Crystal record: K4NaLiP2 (C2/m)

This crystal was modelled from Rb2NaP (P63/mmc; itself a constructed crystal) by replacing Rb by K, then replacing 50% of the Na by Li in an ordered pattern.

The geometry is from PBEsol (VASP, 520 eV cutoff) under symmetry constraints. Single-point runs followed with the hybrid HSE06 (VASP). Values from the machine-learned potential PET-OMat-S+D3(BJ) follow a separate relaxation.

Computing times, on virtual CPUs of a shared Intel Xeon server
Method | k-points | One run
PBEsol (VASP) | 5×5×5 | 4.2 min on 6 CPUs
r2SCAN (VASP) | 5×5×5 | 4.2 min on 16 CPUs
HSE06 (VASP) | 3×3×3 | 13 min on 16 CPUs
PET-OMat-S+D3(BJ) | n/a | under 1 s on 1 CPU
One run is the wall time to compute the 16-atom cell from scratch, at fixed geometry with those k-points, plus any analysis of its bands, orbitals and charges, which differs between methods.

A machine-learned potential finds that this structure, once disturbed, distorts and gains at least 10 meV per atom. The formation energy's elemental references include orthorhombic P.

Property | PBEsol | HSE06 | PET-OMat-S+D3(BJ)
Band gap (eV) | 0.51 | 1.17 | n/a
Formation energy (eV/atom) | −0.302 | n/a | −0.350
Volume per atom (Å³) | 28.37 | n/a | 27.65
Bulk modulus (GPa) | n/a | n/a | 20

In PBEsol the gap is direct in this ordered cell; the valence edge is mainly P p; the conduction edge is mainly P s and K s. MS1 in the program VASP has no result, as its relaxation didn't settle in 14 steps.

At 0 K, PET-OMat-S+D3(BJ) finds no imaginary vibration in a supercell of 64 atoms.

The crystal is monoclinic (C2/m). Its primitive cell in extended XYZ format, in Å:
16
Lattice="-5.0205 0 0 0 8.6503 -0.0017 2.5103 -4.3234 -10.4504" pbc="T T T"
Li -2.51 4.399 -7.86
Li -2.51 4.253 -2.593
Na 0 -0.026 -7.819
Na 0 0.027 -2.633
P -2.51 -1.559 -7.814
P 0 2.963 -7.87
P 0 5.689 -2.583
P -2.51 1.56 -2.638
K -2.51 -1.517 -4.319
K 0 2.94 -4.291
K 0 5.712 -6.162
K -2.51 1.518 -6.133
K 0 -2.907 -9.557
K -2.51 1.485 -9.506
K -2.51 7.168 -0.947
K 0 2.908 -0.894